Relaxed structures from a DFT study of SO2 adsorbed on bare Ge(100), with buckled dimers (p(2×2))

They can include metastable forms and reference structures, such as a clean host or a free molecule. Learned potentials proposed many of the starting structures, and made any amorphous part.

A slab (Ge56H16O2S), relaxed in r2SCAN+rVV10 with the first 32 atoms held:
75
Lattice="11.3135 0 0 0 11.3135 0 0 0 27" pbc="T T F"
H 3.683 0.842 5.007
H 9.322 0.855 5
H 4.815 1.974 5.007
H 10.459 1.992 5
H 0.855 3.665 5
H 6.498 3.683 5.007
H 1.992 4.802 5
H 7.63 4.815 5.007
H 3.665 6.511 5
H 9.34 6.498 5.007
H 4.802 7.649 5
H 10.472 7.63 5.007
H 0.842 9.34 5.007
H 6.511 9.322 5
H 1.974 10.472 5.007
H 7.649 10.459 5
Ge 2.828 0 5.938
Ge 8.485 0 5.938
Ge 0 2.828 5.938
Ge 5.657 2.828 5.938
Ge 2.828 5.657 5.938
Ge 8.485 5.657 5.938
Ge 0 8.485 5.938
Ge 5.657 8.485 5.938
Ge 1.414 1.414 7.353
Ge 7.071 1.414 7.353
Ge 4.243 4.243 7.353
Ge 9.899 4.243 7.353
Ge 1.414 7.071 7.353
Ge 7.071 7.071 7.353
Ge 4.243 9.899 7.353
Ge 9.899 9.899 7.353
Ge 11.306 0.005 8.754
Ge 8.523 2.792 8.752
Ge 2.786 2.874 8.767
Ge 0.019 5.643 8.766
Ge 5.645 5.665 8.755
Ge 2.862 8.444 8.754
Ge 8.456 8.514 8.763
Ge 5.661 11.312 8.767
Ge 4.223 1.45 10.104
Ge 7.084 4.223 10.078
Ge 9.893 7.08 10.098
Ge 1.429 9.876 10.084
Ge 9.927 1.403 10.234
Ge 4.241 7.04 10.242
Ge 7.055 9.909 10.245
Ge 1.405 4.264 10.282
Ge 5.663 2.848 11.5
Ge 8.514 5.608 11.455
Ge 0.041 8.452 11.484
Ge 2.828 11.305 11.474
Ge 8.465 0.034 11.672
Ge 11.309 2.816 11.715
Ge 5.616 8.495 11.674
Ge 2.85 5.658 11.753
Ge 9.741 4.176 13.048
Ge 7.103 7.012 12.953
Ge 9.969 9.898 12.984
Ge 1.59 1.472 13.062
Ge 7.127 1.574 13.064
Ge 4.242 4.108 13.119
Ge 1.471 7.227 13.09
Ge 4.097 9.872 13.067
Ge 4.984 0.701 13.826
Ge 0.793 10.642 13.881
Ge 6.408 4.913 13.963
Ge 10.775 6.166 14.028
Ge 9.031 7.939 14.1
Ge 3.293 2.378 14.68
Ge 8.119 3.212 14.728
Ge 2.433 8.907 14.711
O 10.524 6.248 15.936
O 8.028 5.962 16.228
S 9.146 6.935 16.349

A slab (Ge56H16O2S), relaxed in r2SCAN+rVV10 with the first 32 atoms held:
75
Lattice="11.3135 0 0 0 11.3135 0 0 0 27" pbc="T T F"
H 3.683 0.842 5.007
H 9.322 0.855 5
H 4.815 1.974 5.007
H 10.459 1.992 5
H 0.855 3.665 5
H 6.498 3.683 5.007
H 1.992 4.802 5
H 7.63 4.815 5.007
H 3.665 6.511 5
H 9.34 6.498 5.007
H 4.802 7.649 5
H 10.472 7.63 5.007
H 0.842 9.34 5.007
H 6.511 9.322 5
H 1.974 10.472 5.007
H 7.649 10.459 5
Ge 2.828 0 5.938
Ge 8.485 0 5.938
Ge 0 2.828 5.938
Ge 5.657 2.828 5.938
Ge 2.828 5.657 5.938
Ge 8.485 5.657 5.938
Ge 0 8.485 5.938
Ge 5.657 8.485 5.938
Ge 1.414 1.414 7.353
Ge 7.071 1.414 7.353
Ge 4.243 4.243 7.353
Ge 9.899 4.243 7.353
Ge 1.414 7.071 7.353
Ge 7.071 7.071 7.353
Ge 4.243 9.899 7.353
Ge 9.899 9.899 7.353
Ge 5.675 11.271 8.75
Ge 11.31 0.012 8.764
Ge 8.541 2.787 8.752
Ge 2.782 2.872 8.756
Ge 5.648 5.668 8.762
Ge 11.296 5.662 8.768
Ge 2.869 8.465 8.761
Ge 8.444 8.521 8.769
Ge 4.228 1.404 10.036
Ge 7.13 4.24 10.066
Ge 9.854 7.092 10.131
Ge 1.437 9.895 10.11
Ge 1.375 4.269 10.243
Ge 4.261 7.077 10.247
Ge 9.923 1.391 10.261
Ge 7.046 9.894 10.279
Ge 5.706 2.768 11.35
Ge 2.828 0.06 11.505
Ge 8.422 5.694 11.54
Ge 0.022 8.48 11.496
Ge 11.271 2.875 11.72
Ge 2.794 5.696 11.659
Ge 8.494 11.297 11.709
Ge 5.658 8.457 11.766
Ge 4.312 4.141 12.753
Ge 7.152 1.587 13.019
Ge 1.462 1.453 13.092
Ge 9.697 4.216 13.085
Ge 1.44 7.198 13.096
Ge 9.849 9.729 13.069
Ge 4.061 9.853 13.068
Ge 7.139 7.034 13.188
Ge 5.075 0.619 13.811
Ge 10.598 6.339 13.857
Ge 0.666 10.584 13.893
Ge 6.17 4.906 14.134
Ge 3.426 2.45 14.27
Ge 8.036 3.226 14.714
Ge 8.917 8.029 14.697
Ge 2.384 8.902 14.707
O 2.783 5.296 15.405
O 5.171 4.733 15.835
S 3.684 4.328 16.052
